Relaxed structures from a DFT study of the reaction RhCl(CO)* → RhCl* + CO* on Rh(111) precovered with 6.0 N per nm²

They can include metastable forms and reference structures, such as a clean host or a free molecule. Learned potentials proposed many of the starting structures, and made any amorphous part.

A slab (N6Rh64), relaxed in rev-vdW-DF2 with the first 32 atoms held:
70
Lattice="10.7803 0 0 -5.3901 9.336 0 0 0 25" pbc="T T F"
Rh 0 1.556 6
Rh 2.695 1.556 6
Rh 5.39 1.556 6
Rh 8.085 1.556 6
Rh -1.347 3.89 6
Rh 1.347 3.89 6
Rh 4.043 3.89 6
Rh 6.738 3.89 6
Rh -2.695 6.224 6
Rh 0 6.224 6
Rh 2.695 6.224 6
Rh 5.39 6.224 6
Rh -4.043 8.558 6
Rh -1.348 8.558 6
Rh 1.348 8.558 6
Rh 4.043 8.558 6
Rh 1.347 0.778 8.2
Rh 4.043 0.778 8.2
Rh 6.738 0.778 8.2
Rh 9.433 0.778 8.2
Rh 0 3.112 8.2
Rh 2.695 3.112 8.2
Rh 5.39 3.112 8.2
Rh 8.085 3.112 8.2
Rh -1.347 5.446 8.2
Rh 1.347 5.446 8.2
Rh 4.043 5.446 8.2
Rh 6.738 5.446 8.2
Rh -2.695 7.78 8.2
Rh 0 7.78 8.2
Rh 2.695 7.78 8.2
Rh 5.39 7.78 8.2
Rh 0.015 0.004 10.347
Rh 2.698 0.015 10.331
Rh 6.732 2.331 10.349
Rh 1.351 7.003 10.314
Rh 5.388 0 10.371
Rh 1.357 2.333 10.359
Rh 4.052 2.342 10.404
Rh 9.426 2.329 10.358
Rh 0.009 4.672 10.354
Rh 2.697 4.672 10.371
Rh 5.385 4.658 10.353
Rh 8.069 4.654 10.368
Rh -4.027 6.991 10.371
Rh -1.342 7.011 10.365
Rh 4.034 6.994 10.364
Rh 2.697 9.325 10.39
Rh -1.322 3.953 12.524
Rh -2.671 6.181 12.52
Rh 5.42 1.515 12.608
Rh -0.066 1.575 12.625
Rh 1.291 3.834 12.624
Rh -0.045 6.175 12.612
Rh 2.703 6.27 12.594
Rh 5.383 6.316 12.588
Rh -4.043 8.529 12.6
Rh -1.343 8.549 12.594
Rh 1.3 8.541 12.6
Rh 6.755 3.9 12.712
Rh 4.087 8.555 12.653
Rh 8.116 1.515 12.778
Rh 2.691 1.551 12.778
Rh 3.99 3.933 12.795
N 5.387 4.852 13.723
N 1.314 6.981 13.663
N -2.694 9.19 13.723
N 9.552 0.708 13.823
N 6.669 2.26 13.762
N 2.559 3.159 13.826
